Relaxed structures from a DFT study of Mn on Mo's site beside a vacancy of Te in free-standing monolayer 2H-MoTe2

They can include metastable forms and reference structures, such as a clean host or a free molecule. Learned potentials proposed many of the starting structures, and made any amorphous part.

A slab (MnMo35Te71, net moment 3 μB), relaxed in r2SCAN+rVV10:
107
Lattice="21.2375 0 0 -10.6187 18.3922 0 0 0 20" pbc="T T F"
Te -8.761 17.31 8.135
Te 8.757 17.306 8.135
Te 3.591 2.06 8.157
Te 7.101 2.053 8.229
Te 14.137 2.053 8.232
Te 17.646 2.058 8.16
Te -1.785 5.156 8.159
Te 1.786 5.155 8.16
Te -3.545 8.191 8.249
Te 3.545 8.191 8.247
Te -7.034 14.268 8.201
Te -3.523 14.297 8.248
Te 3.522 14.296 8.249
Te 7.032 14.267 8.202
Te -5.266 17.357 8.217
Te -1.755 17.371 8.239
Te 1.756 17.371 8.241
Te 5.265 17.356 8.22
Te 10.62 2.054 8.261
Te 5.305 5.125 8.276
Te 8.851 5.123 8.257
Te 12.389 5.122 8.259
Te 15.934 5.123 8.28
Te -0.001 8.171 8.287
Te 7.082 8.183 8.256
Te 10.619 8.184 8.28
Te 14.157 8.182 8.258
Te -5.302 11.233 8.274
Te -1.766 11.241 8.251
Te 1.765 11.241 8.251
Te 5.302 11.233 8.274
Te 8.845 11.24 8.254
Te 12.393 11.24 8.255
Te 0 14.3 8.26
Te 10.618 14.311 8.262
Te -0.002 1.944 8.556
Mn 10.615 17.966 9.84
Mo 1.901 3.178 9.944
Mo 19.334 3.182 9.946
Mo 3.589 0.041 9.97
Mo 7.098 0.01 10.027
Mo 14.139 0.01 10.03
Mo 17.649 0.038 9.974
Mo 5.316 3.035 10.022
Mo 15.922 3.032 10.026
Mo 8.842 3.076 10.047
Mo 12.397 3.076 10.049
Mo 0 6.055 10.026
Mo -3.481 6.153 10.045
Mo 3.484 6.154 10.042
Mo 10.618 12.252 10.042
Mo -8.753 15.32 9.999
Mo -5.31 15.313 10.027
Mo -1.77 15.337 10.045
Mo 1.77 15.336 10.046
Mo 5.308 15.311 10.03
Mo 8.751 15.319 10
Mo 0 18.39 10.045
Mo 10.619 6.128 10.06
Mo 7.09 6.151 10.054
Mo 14.148 6.151 10.057
Mo -1.794 9.21 10.053
Mo 1.793 9.209 10.052
Mo 5.31 9.181 10.059
Mo 8.835 9.21 10.061
Mo 12.403 9.21 10.062
Mo 15.927 9.182 10.061
Mo -7.082 12.277 10.05
Mo -3.521 12.265 10.054
Mo -0.001 12.252 10.054
Mo 3.521 12.264 10.054
Mo 7.081 12.275 10.05
Te -8.876 17.444 11.722
Te 8.875 17.439 11.725
Te 7.075 2.043 11.835
Te 10.618 2.049 11.835
Te 14.162 2.043 11.839
Te 3.501 2.054 11.808
Te 17.74 2.053 11.812
Te 5.288 5.101 11.801
Te 15.951 5.1 11.804
Te 0 8.141 11.802
Te 10.619 8.183 11.846
Te -5.307 11.244 11.839
Te 5.306 11.243 11.838
Te -3.539 14.316 11.837
Te -0.001 14.31 11.837
Te 3.538 14.314 11.839
Te 10.619 14.361 11.765
Te -5.315 17.385 11.799
Te -1.772 17.379 11.839
Te 1.771 17.379 11.84
Te 5.314 17.383 11.802
Te -1.745 5.075 11.857
Te 1.748 5.074 11.854
Te 8.844 5.111 11.853
Te 12.393 5.112 11.854
Te -3.534 8.172 11.858
Te 3.535 8.171 11.857
Te 7.078 8.178 11.863
Te 14.159 8.178 11.865
Te -1.766 11.24 11.858
Te 1.766 11.239 11.858
Te 8.851 11.258 11.852
Te 12.387 11.259 11.852
Te -7.064 14.317 11.853
Te 7.062 14.314 11.855

A slab (MnMo35Te71, charge +1), relaxed in r2SCAN+rVV10:
107
Lattice="21.2375 0 0 -10.6187 18.3922 0 0 0 20" pbc="T T F"
Te 3.604 2.027 8.113
Te 17.632 2.027 8.113
Te -1.777 5.13 8.1
Te 1.775 5.13 8.1
Te 7.112 2.047 8.187
Te 10.617 2.05 8.205
Te 14.122 2.047 8.187
Te 8.851 5.12 8.196
Te 12.384 5.12 8.197
Te -3.549 8.196 8.181
Te 3.546 8.196 8.181
Te 7.083 8.185 8.191
Te 10.617 8.184 8.214
Te 14.152 8.184 8.191
Te -5.306 11.239 8.215
Te -1.766 11.239 8.191
Te 1.763 11.239 8.191
Te 5.303 11.239 8.215
Te 8.847 11.248 8.2
Te 12.388 11.248 8.2
Te -7.058 14.291 8.18
Te -3.533 14.302 8.203
Te -0.001 14.3 8.21
Te 3.53 14.302 8.203
Te 7.055 14.291 8.18
Te 10.617 14.328 8.238
Te -8.789 17.388 8.191
Te -5.275 17.364 8.208
Te -1.761 17.371 8.197
Te 1.758 17.371 8.197
Te 5.272 17.364 8.207
Te 8.786 17.388 8.191
Te 5.293 5.118 8.26
Te 15.942 5.117 8.26
Te -0.002 8.129 8.277
Mo 7.104 0.014 9.999
Mo 10.617 0 9.998
Mo 14.131 0.014 9.999
Mo 3.619 0.069 10
Mo 17.616 0.068 10
Te 0 1.939 10.006
Mo 5.335 3.001 9.999
Mo 15.9 3.001 9.999
Mo 8.851 3.077 9.999
Mo 12.384 3.076 9.999
Mo 2.183 3.302 10.001
Mo 19.053 3.301 10
Mo -0.001 5.968 10
Mo 10.617 6.129 9.999
Mo -3.456 6.184 9.999
Mo 3.453 6.184 10
Mo 7.101 6.16 9.999
Mo 14.134 6.159 9.999
Mo -1.819 9.213 9.999
Mo 1.816 9.213 9.999
Mo 5.312 9.183 9.999
Mo 8.836 9.211 10
Mo 12.399 9.211 10
Mo 15.923 9.183 9.999
Mo -0.001 12.245 9.999
Mo -7.082 12.272 10
Mo -3.521 12.263 9.999
Mo 3.519 12.262 9.999
Mo 7.079 12.272 10
Mo 10.617 12.258 10
Mo -8.773 15.324 10.001
Mo -5.313 15.313 10
Mo -1.772 15.334 9.999
Mo 1.77 15.334 9.999
Mo 5.31 15.314 10
Mo 8.771 15.325 10.001
Mn 10.616 17.707 10.003
Te 5.294 5.118 11.739
Te 15.942 5.117 11.739
Te -0.002 8.13 11.722
Te 7.113 2.047 11.81
Te 10.617 2.05 11.792
Te 14.122 2.047 11.81
Te 8.851 5.12 11.801
Te 12.384 5.12 11.801
Te -3.549 8.196 11.818
Te 3.547 8.197 11.818
Te 7.083 8.184 11.808
Te 10.617 8.184 11.785
Te 14.152 8.184 11.808
Te -5.306 11.239 11.784
Te -1.766 11.239 11.808
Te 1.763 11.239 11.808
Te 5.303 11.239 11.784
Te 8.847 11.247 11.8
Te 12.388 11.247 11.8
Te -7.057 14.29 11.82
Te -3.532 14.302 11.796
Te -0.001 14.301 11.787
Te 3.529 14.302 11.796
Te 7.054 14.29 11.82
Te 10.617 14.327 11.763
Te -8.787 17.387 11.812
Te -5.274 17.364 11.791
Te -1.76 17.371 11.801
Te 1.758 17.371 11.8
Te 5.271 17.364 11.792
Te 8.784 17.387 11.812
Te 3.605 2.027 11.887
Te 17.63 2.027 11.886
Te -1.779 5.131 11.9
Te 1.776 5.132 11.9

A slab (MnMo35Te71, charge +1, net moment 6 μB), relaxed in r2SCAN+rVV10:
107
Lattice="21.2375 0 0 -10.6187 18.3922 0 0 0 20" pbc="T T F"
Te 3.605 2.023 8.125
Te 17.63 2.022 8.127
Te -1.777 5.134 8.1
Te 1.774 5.132 8.101
Te 7.107 2.048 8.201
Te 10.617 2.05 8.198
Te 14.128 2.048 8.202
Te 5.296 5.125 8.244
Te 8.851 5.121 8.201
Te 12.383 5.121 8.201
Te 15.938 5.125 8.243
Te -3.551 8.197 8.188
Te 3.547 8.197 8.188
Te 7.083 8.186 8.196
Te 10.617 8.183 8.206
Te 14.151 8.186 8.196
Te -5.306 11.24 8.206
Te -1.767 11.24 8.194
Te 1.763 11.24 8.194
Te 5.302 11.239 8.206
Te 8.846 11.245 8.206
Te 12.388 11.245 8.206
Te -7.061 14.289 8.186
Te -3.535 14.301 8.211
Te -0.002 14.299 8.204
Te 3.531 14.301 8.211
Te 7.058 14.289 8.186
Te 10.617 14.317 8.218
Te -8.776 17.387 8.209
Te -5.262 17.357 8.187
Te -1.757 17.369 8.199
Te 1.754 17.369 8.199
Te 5.258 17.355 8.186
Te 8.771 17.385 8.208
Te -0.002 8.135 8.267
Mo 10.617 0.007 9.999
Mo 3.665 0.055 10.001
Mo 17.567 0.051 10.001
Te -0.001 1.897 10.004
Mo 5.323 3.032 10
Mo 15.912 3.034 10
Mo 8.862 3.074 9.999
Mo 12.373 3.074 9.999
Mo 2.162 3.308 10.001
Mo 19.074 3.311 10
Mo -0.002 5.987 10
Mo 10.617 6.139 10
Mo -3.474 6.175 10
Mo 3.47 6.175 10
Mo 7.091 6.156 10
Mo 14.143 6.156 10
Mo -1.81 9.211 10
Mo 1.806 9.211 10
Mo 5.314 9.194 10
Mo 8.845 9.204 10.001
Mo 12.389 9.204 10.001
Mo 15.92 9.195 10
Mo -7.072 12.265 10.001
Mo -3.53 12.255 10
Mo -0.002 12.252 10
Mo 3.526 12.255 10
Mo 7.068 12.264 10.001
Mo 10.617 12.27 10.002
Mo -8.798 15.301 10.002
Mo -5.317 15.328 10.001
Mo -1.764 15.331 10
Mo 1.76 15.33 10
Mo 5.314 15.328 10.001
Mo 8.794 15.301 10.002
Mn 10.615 17.685 10.003
Mo -3.521 18.388 10
Mo 3.518 18.387 10
Te -0.002 8.135 11.732
Te 7.108 2.048 11.798
Te 10.617 2.05 11.801
Te 14.127 2.048 11.797
Te 5.296 5.125 11.756
Te 8.851 5.12 11.798
Te 12.383 5.12 11.798
Te 15.938 5.125 11.757
Te -3.551 8.197 11.812
Te 3.547 8.196 11.812
Te 7.083 8.185 11.805
Te 10.617 8.183 11.795
Te 14.151 8.185 11.805
Te -5.305 11.239 11.795
Te -1.766 11.24 11.806
Te 1.763 11.239 11.806
Te 5.301 11.238 11.795
Te 8.845 11.245 11.796
Te 12.389 11.245 11.796
Te -7.06 14.289 11.816
Te -3.534 14.301 11.79
Te -0.002 14.299 11.796
Te 3.53 14.301 11.79
Te 7.056 14.288 11.816
Te 10.617 14.317 11.786
Te -8.775 17.386 11.795
Te -5.261 17.357 11.814
Te -1.757 17.37 11.8
Te 1.754 17.37 11.8
Te 5.257 17.356 11.814
Te 8.769 17.385 11.796
Te 3.606 2.024 11.876
Te 17.629 2.023 11.874
Te -1.778 5.135 11.9
Te 1.774 5.133 11.899

A slab (MnMo35Te71, charge +1, net moment 2 μB), relaxed in r2SCAN+rVV10:
107
Lattice="21.2375 0 0 -10.6187 18.3922 0 0 0 20" pbc="T T F"
Te 1.789 5.151 8.147
Te -8.774 17.305 8.129
Te 8.771 17.304 8.128
Te 3.578 2.075 8.165
Te 7.099 2.059 8.233
Te 14.147 2.063 8.243
Te 17.673 2.082 8.189
Te -1.793 5.14 8.164
Te 3.549 8.189 8.245
Te 1.768 11.242 8.249
Te -7.044 14.268 8.209
Te -3.527 14.3 8.248
Te 3.531 14.303 8.248
Te 7.046 14.269 8.21
Te 10.62 14.286 8.242
Te -5.278 17.369 8.224
Te -1.757 17.377 8.244
Te 1.764 17.379 8.247
Te 5.279 17.37 8.226
Te 10.622 2.058 8.266
Te 5.307 5.125 8.277
Te 8.852 5.122 8.263
Te 12.389 5.122 8.268
Te 15.931 5.126 8.281
Te -3.548 8.181 8.255
Te 0.001 8.161 8.286
Te 7.084 8.18 8.256
Te 10.62 8.178 8.278
Te 14.155 8.178 8.263
Te -5.303 11.23 8.272
Te -1.766 11.238 8.251
Te 5.305 11.232 8.268
Te 8.846 11.23 8.253
Te 12.394 11.23 8.255
Te 0.002 14.305 8.26
Te 0.011 1.937 8.546
Mn 10.617 17.974 9.844
Mo 7.09 0.02 10.031
Mo 14.155 0.02 10.037
Mo 17.689 0.044 9.975
Mo 3.552 0.051 9.97
Mo 5.309 3.039 10.028
Mo 15.932 3.051 10.043
Mo -1.835 3.187 9.967
Mo 1.872 3.196 9.95
Mo 0.001 6.023 10.017
Mo 3.478 6.146 10.043
Mo 1.798 9.204 10.049
Mo 10.619 12.25 10.042
Mo 7.084 12.269 10.049
Mo -8.79 15.315 9.998
Mo -5.317 15.321 10.027
Mo -1.772 15.339 10.046
Mo 1.776 15.339 10.047
Mo 5.32 15.323 10.029
Mo 8.793 15.316 9.998
Mo 10.621 0.004 10.05
Mo 8.841 3.077 10.055
Mo 12.399 3.077 10.059
Mo -3.488 6.137 10.056
Mo 10.619 6.13 10.067
Mo 14.154 6.149 10.067
Mo 7.087 6.151 10.059
Mo -1.792 9.201 10.053
Mo 5.313 9.182 10.059
Mo 8.839 9.204 10.063
Mo 12.398 9.203 10.066
Mo 15.925 9.181 10.065
Mo -7.083 12.27 10.051
Mo -3.526 12.264 10.054
Mo 0.002 12.252 10.052
Mo 3.529 12.266 10.052
Te -8.887 17.437 11.734
Te 8.887 17.431 11.74
Te 7.071 2.047 11.844
Te 10.618 2.05 11.846
Te 3.481 2.061 11.807
Te 17.762 2.058 11.806
Te 5.286 5.104 11.81
Te 15.946 5.108 11.83
Te 0.004 8.128 11.795
Te -5.307 11.245 11.844
Te 5.309 11.243 11.841
Te -7.075 14.318 11.844
Te -3.544 14.319 11.837
Te 0.002 14.311 11.837
Te 3.547 14.318 11.838
Te 7.078 14.316 11.843
Te 10.621 14.339 11.783
Te -5.331 17.395 11.795
Te -1.776 17.381 11.841
Te 1.778 17.381 11.843
Te 5.333 17.392 11.802
Te 14.167 2.048 11.851
Te -1.736 5.081 11.869
Te 1.743 5.078 11.864
Te 8.843 5.112 11.861
Te 12.391 5.113 11.864
Te -3.534 8.172 11.861
Te 3.536 8.171 11.856
Te 7.078 8.178 11.868
Te 10.618 8.181 11.856
Te 14.158 8.181 11.872
Te -1.765 11.239 11.856
Te 1.769 11.239 11.854
Te 8.851 11.252 11.853
Te 12.387 11.253 11.854

A slab (MnMo35Te71, charge +1, net moment 4 μB), relaxed in r2SCAN+rVV10:
107
Lattice="21.2375 0 0 -10.6187 18.3922 0 0 0 20" pbc="T T F"
Te -1.792 5.168 8.139
Te -8.744 17.296 8.103
Te 8.749 17.313 8.144
Te 3.576 2.069 8.181
Te 7.097 2.057 8.237
Te 14.143 2.062 8.246
Te 17.658 2.063 8.193
Te 1.781 5.149 8.171
Te -7.043 14.265 8.218
Te 7.049 14.27 8.215
Te 10.625 14.279 8.218
Te -5.267 17.364 8.217
Te -1.757 17.375 8.249
Te 1.757 17.377 8.25
Te 5.251 17.354 8.189
Te 10.616 2.057 8.257
Te 5.302 5.125 8.279
Te 8.847 5.121 8.266
Te 12.387 5.123 8.27
Te 15.93 5.134 8.265
Te -3.548 8.186 8.268
Te 0.001 8.169 8.29
Te 3.546 8.19 8.253
Te 7.08 8.179 8.261
Te 10.616 8.176 8.272
Te 14.153 8.181 8.263
Te -5.301 11.231 8.268
Te -1.766 11.241 8.258
Te 1.767 11.243 8.257
Te 5.303 11.229 8.264
Te 8.844 11.229 8.257
Te 12.394 11.226 8.256
Te -3.525 14.298 8.254
Te 0 14.303 8.259
Te 3.529 14.299 8.256
Te -0.009 1.925 8.593
Mn 10.664 17.903 9.825
Mo 3.576 0.031 9.974
Mo 7.089 0.014 10.034
Mo 14.166 0.003 10.033
Mo 17.609 0.008 9.972
Mo 5.314 3.044 10.034
Mo 15.928 3.077 10.034
Mo 1.869 3.188 9.965
Mo -1.866 3.252 9.961
Mo -0.014 6.045 10.03
Mo 7.075 12.265 10.049
Mo 10.623 12.261 10.039
Mo -8.812 15.313 9.991
Mo -5.313 15.325 10.03
Mo 1.768 15.336 10.049
Mo 5.32 15.344 10.026
Mo 8.822 15.299 9.992
Mo 10.619 0.013 10.051
Mo 8.845 3.073 10.055
Mo 12.385 3.071 10.055
Mo -3.493 6.126 10.055
Mo 7.082 6.149 10.062
Mo 10.616 6.135 10.067
Mo 14.162 6.149 10.064
Mo 3.482 6.151 10.052
Mo -1.786 9.206 10.06
Mo 1.794 9.206 10.057
Mo 5.312 9.188 10.063
Mo 8.842 9.2 10.064
Mo 12.389 9.198 10.065
Mo 15.917 9.191 10.067
Mo -7.079 12.261 10.052
Mo -3.53 12.262 10.059
Mo 0 12.259 10.059
Mo 3.536 12.26 10.056
Mo -1.767 15.335 10.05
Te -8.876 17.43 11.738
Te 8.874 17.447 11.702
Te 7.074 2.045 11.846
Te 14.167 2.048 11.836
Te 17.749 2.047 11.789
Te 3.494 2.054 11.809
Te 5.287 5.104 11.818
Te 15.944 5.112 11.836
Te 0.003 8.139 11.811
Te 8.852 11.252 11.848
Te -7.081 14.318 11.834
Te -3.544 14.318 11.84
Te 0.002 14.312 11.848
Te 3.55 14.318 11.833
Te 7.084 14.321 11.832
Te 10.625 14.335 11.796
Te -5.32 17.388 11.809
Te -1.773 17.382 11.843
Te 1.775 17.383 11.839
Te 5.306 17.378 11.832
Te 10.616 2.051 11.853
Te -1.746 5.097 11.897
Te 1.744 5.083 11.868
Te 8.842 5.111 11.86
Te 12.391 5.112 11.857
Te -3.54 8.172 11.855
Te 3.537 8.175 11.862
Te 7.078 8.178 11.868
Te 10.615 8.179 11.861
Te 14.154 8.18 11.871
Te -5.309 11.247 11.853
Te -1.766 11.242 11.862
Te 1.77 11.243 11.859
Te 5.31 11.243 11.85
Te 12.385 11.249 11.851

A slab (MnMo35Te71, charge +1, net moment 2 μB), relaxed in r2SCAN+rVV10:
107
Lattice="21.2375 0 0 -10.6187 18.3922 0 0 0 20" pbc="T T F"
Te 3.621 2.038 8.102
Te 17.637 2.025 8.115
Te -1.78 5.13 8.098
Te 1.771 5.12 8.098
Te 7.129 2.04 8.179
Te 10.625 2.05 8.206
Te 14.124 2.048 8.185
Te 8.854 5.12 8.196
Te 12.387 5.122 8.193
Te -3.551 8.197 8.18
Te 3.542 8.195 8.176
Te 7.082 8.184 8.187
Te 10.618 8.186 8.214
Te 14.152 8.187 8.192
Te -5.309 11.242 8.213
Te -1.768 11.237 8.191
Te 1.76 11.238 8.187
Te 5.298 11.234 8.216
Te 8.846 11.247 8.198
Te 12.388 11.254 8.2
Te -7.063 14.305 8.181
Te -3.536 14.303 8.204
Te -0.002 14.297 8.21
Te 3.526 14.298 8.199
Te 7.051 14.286 8.18
Te 10.613 14.331 8.229
Te -8.804 17.425 8.227
Te -5.265 17.369 8.193
Te -1.754 17.368 8.197
Te 1.758 17.367 8.193
Te 5.267 17.365 8.213
Te 8.765 17.375 8.162
Te 5.288 5.112 8.279
Te 15.944 5.115 8.264
Te -0.001 8.123 8.284
Mo 7.109 0.013 9.998
Mo 14.121 0.017 9.998
Mo 3.665 0.093 9.998
Mo 17.63 0.058 9.998
Te 0.013 1.943 9.999
Mo 5.352 2.968 9.999
Mo 15.902 2.994 9.999
Mo 8.854 3.074 9.998
Mo 12.39 3.082 9.998
Mo 2.209 3.294 10
Mo 19.06 3.303 10
Mo -0.001 5.952 10
Mo 10.622 6.128 9.998
Mo -3.454 6.187 10
Mo 3.425 6.19 9.999
Mo 7.109 6.166 9.998
Mo 14.133 6.16 9.999
Mo -1.822 9.212 10
Mo 1.82 9.217 9.999
Mo 5.308 9.173 9.998
Mo 8.834 9.21 9.998
Mo 12.398 9.215 9.998
Mo 15.923 9.186 9.999
Mo -0.002 12.242 9.999
Mo -7.08 12.28 9.998
Mo -3.525 12.262 9.999
Mo 3.512 12.261 9.998
Mo 7.077 12.267 9.998
Mo 10.614 12.266 9.998
Mo -8.791 15.326 9.998
Mo -5.314 15.33 9.998
Mo -1.771 15.331 9.998
Mo 1.769 15.332 9.998
Mo 5.303 15.307 9.998
Mo 8.772 15.328 9.998
Mn 10.543 17.708 9.998
Mo 0.005 18.389 9.998
Te 5.289 5.112 11.719
Te 15.943 5.115 11.735
Te 0 8.124 11.716
Te 7.129 2.04 11.817
Te 10.625 2.05 11.79
Te 14.123 2.047 11.812
Te 8.854 5.12 11.8
Te 12.387 5.122 11.804
Te -3.551 8.198 11.82
Te 3.542 8.195 11.822
Te 7.082 8.184 11.81
Te 10.618 8.186 11.782
Te 14.151 8.187 11.806
Te -5.309 11.243 11.785
Te -1.768 11.238 11.808
Te 1.76 11.239 11.81
Te 5.299 11.234 11.78
Te 8.846 11.247 11.797
Te 12.388 11.254 11.796
Te -7.064 14.306 11.815
Te -3.536 14.303 11.793
Te -0.002 14.298 11.787
Te 3.526 14.299 11.797
Te 7.051 14.286 11.815
Te 10.613 14.331 11.766
Te -8.805 17.425 11.769
Te -5.265 17.369 11.804
Te -1.754 17.368 11.8
Te 1.758 17.367 11.803
Te 5.267 17.364 11.782
Te 8.766 17.375 11.834
Te 3.622 2.037 11.896
Te 17.636 2.023 11.883
Te -1.78 5.13 11.902
Te 1.772 5.119 11.902

A slab (MnMo35Te71, charge +1), relaxed in HSE06:
107
Lattice="21.0747 0 0 -10.5374 18.2512 0 0 0 20" pbc="T T F"
Te 3.594 2.007 8.128
Te 17.48 2.006 8.128
Te -1.763 5.098 8.098
Te 1.764 5.097 8.098
Te 7.069 2.022 8.189
Te 10.537 2.03 8.216
Te 14.006 2.022 8.188
Te 8.785 5.076 8.203
Te 12.291 5.076 8.203
Te -3.518 8.135 8.182
Te 3.519 8.135 8.182
Te 7.031 8.116 8.195
Te 10.538 8.116 8.227
Te 14.044 8.116 8.195
Te -5.259 11.143 8.225
Te -1.749 11.15 8.192
Te 1.749 11.15 8.193
Te 5.259 11.142 8.225
Te 8.779 11.156 8.204
Te 12.296 11.156 8.204
Te -6.984 14.165 8.175
Te -3.498 14.184 8.207
Te 0 14.183 8.22
Te 3.498 14.184 8.207
Te 6.984 14.164 8.175
Te -8.684 17.228 8.185
Te -5.216 17.22 8.209
Te -1.74 17.23 8.201
Te 1.74 17.23 8.201
Te 5.216 17.219 8.209
Te 8.684 17.228 8.184
Te 5.252 5.079 8.277
Te 15.823 5.078 8.277
Te 0 8.063 8.295
Te 10.537 14.213 8.251
Mo 7.062 0.004 9.999
Mo 14.013 0.004 9.999
Mo 17.458 0.05 9.998
Mo 3.617 0.051 9.998
Te 0 1.964 10.001
Mo 5.316 2.969 10
Mo 8.782 3.048 10
Mo 12.293 3.048 10
Mo 15.758 2.968 9.999
Mo 2.181 3.298 10
Mo 18.892 3.299 10
Mo 0.001 5.907 10
Mo -3.415 6.149 10
Mo 3.417 6.149 10
Mo 7.054 6.114 10
Mo 10.538 6.071 10
Mo 14.022 6.113 10
Mo -1.812 9.148 10
Mo 1.812 9.148 10
Mo 5.272 9.098 9.999
Mo 8.764 9.138 9.999
Mo 12.311 9.138 9.999
Mo 15.803 9.098 9.999
Mo 0 12.14 9.999
Mo -7.023 12.172 9.998
Mo -3.485 12.164 9.998
Mo 3.485 12.164 9.998
Mo 7.023 12.172 9.998
Mo 10.537 12.154 9.997
Mo -8.675 15.181 9.996
Mo -5.263 15.186 9.997
Mo -1.758 15.212 9.998
Mo 1.757 15.212 9.998
Mo 5.263 15.186 9.997
Mo 8.675 15.181 9.996
Mn 10.537 17.557 9.996
Mo 0 18.241 9.999
Te 5.253 5.078 11.723
Te 15.823 5.078 11.723
Te 0 8.064 11.705
Te 10.537 14.214 11.742
Te 7.069 2.022 11.81
Te 10.537 2.029 11.783
Te 14.006 2.021 11.81
Te 8.785 5.076 11.797
Te 12.291 5.075 11.796
Te -3.519 8.136 11.817
Te 3.519 8.136 11.817
Te 7.031 8.117 11.804
Te 10.538 8.117 11.772
Te 14.044 8.117 11.804
Te -5.26 11.143 11.771
Te 5.26 11.143 11.772
Te -1.75 11.151 11.805
Te 1.75 11.15 11.805
Te 8.779 11.157 11.792
Te 12.296 11.157 11.792
Te -6.985 14.165 11.819
Te -3.499 14.185 11.789
Te 0 14.184 11.777
Te 3.499 14.185 11.789
Te 6.985 14.165 11.819
Te -8.685 17.228 11.809
Te -5.217 17.219 11.787
Te -1.741 17.23 11.797
Te 1.74 17.229 11.797
Te 5.217 17.219 11.786
Te 8.685 17.227 11.809
Te 3.595 2.005 11.87
Te 17.48 2.004 11.87
Te -1.764 5.098 11.902
Te 1.765 5.098 11.902

A slab (MnMo35Te71, charge +1, net moment 6 μB), relaxed in HSE06:
107
Lattice="21.0747 0 0 -10.5374 18.2512 0 0 0 20" pbc="T T F"
Te 3.593 2.003 8.146
Te 17.483 2.002 8.146
Te -1.761 5.106 8.095
Te 1.762 5.105 8.096
Te 7.064 2.022 8.2
Te 10.538 2.03 8.208
Te 14.012 2.022 8.201
Te 8.784 5.075 8.207
Te 12.291 5.075 8.207
Te -3.519 8.138 8.187
Te 3.52 8.138 8.187
Te 7.032 8.118 8.198
Te 10.538 8.115 8.22
Te 14.043 8.118 8.198
Te -5.259 11.144 8.218
Te 5.259 11.144 8.218
Te -1.749 11.152 8.196
Te 1.75 11.152 8.196
Te 8.778 11.155 8.21
Te 12.297 11.155 8.21
Te -6.984 14.163 8.179
Te -3.499 14.185 8.215
Te 0 14.184 8.214
Te 3.499 14.185 8.215
Te 6.984 14.163 8.179
Te 10.538 14.208 8.241
Te -8.67 17.226 8.206
Te -5.203 17.211 8.19
Te -1.737 17.23 8.203
Te 1.737 17.23 8.203
Te 5.203 17.21 8.189
Te 8.67 17.225 8.205
Te 5.253 5.086 8.261
Te 15.822 5.086 8.261
Te 0 8.072 8.285
Mo 3.664 0.031 10.001
Mo 10.538 -0.001 9.999
Mo 17.41 0.03 10
Te 0 1.929 10.004
Mo 5.31 2.999 10
Mo 8.792 3.044 9.999
Mo 12.284 3.044 9.999
Mo 15.766 3 10
Mo 2.158 3.316 10.001
Mo 18.917 3.317 10
Mo 0.001 5.93 10
Mo -3.43 6.145 10
Mo 3.431 6.145 10
Mo 7.045 6.11 10
Mo 10.538 6.079 9.999
Mo 14.031 6.11 9.999
Mo -1.804 9.148 9.999
Mo 1.805 9.148 10
Mo 5.275 9.11 10
Mo 8.771 9.134 10
Mo 12.304 9.134 10
Mo 15.8 9.11 10
Mo 0 12.149 10
Mo -7.014 12.169 10
Mo -3.492 12.159 10
Mo 3.493 12.158 10
Mo 7.014 12.168 10
Mo 10.537 12.162 10
Mo -8.683 15.157 10.001
Mo -5.268 15.199 10
Mo -1.748 15.21 10
Mo 1.748 15.21 10
Mo 5.268 15.199 10
Mo 8.683 15.157 10.001
Mn 10.537 17.543 10.001
Mo -3.482 18.239 10
Mo 3.483 18.239 10
Te 5.254 5.087 11.738
Te 15.822 5.087 11.738
Te 0 8.073 11.714
Te 7.064 2.023 11.799
Te 10.538 2.03 11.791
Te 14.011 2.022 11.799
Te 8.785 5.075 11.792
Te 12.291 5.075 11.792
Te -3.52 8.139 11.812
Te 3.52 8.138 11.812
Te 7.032 8.117 11.801
Te 10.538 8.115 11.779
Te 14.044 8.118 11.801
Te -5.259 11.144 11.781
Te 5.259 11.143 11.781
Te -1.749 11.152 11.804
Te 1.75 11.152 11.804
Te 8.778 11.154 11.79
Te 12.297 11.154 11.79
Te -6.983 14.162 11.822
Te -3.499 14.185 11.784
Te 0 14.184 11.786
Te 3.499 14.185 11.784
Te 6.984 14.162 11.822
Te 10.538 14.207 11.76
Te -8.669 17.225 11.796
Te -5.202 17.211 11.811
Te -1.737 17.23 11.796
Te 1.737 17.23 11.796
Te 5.202 17.21 11.811
Te 8.669 17.224 11.796
Te 3.594 2.003 11.855
Te 17.482 2.002 11.854
Te -1.761 5.107 11.905
Te 1.762 5.107 11.905
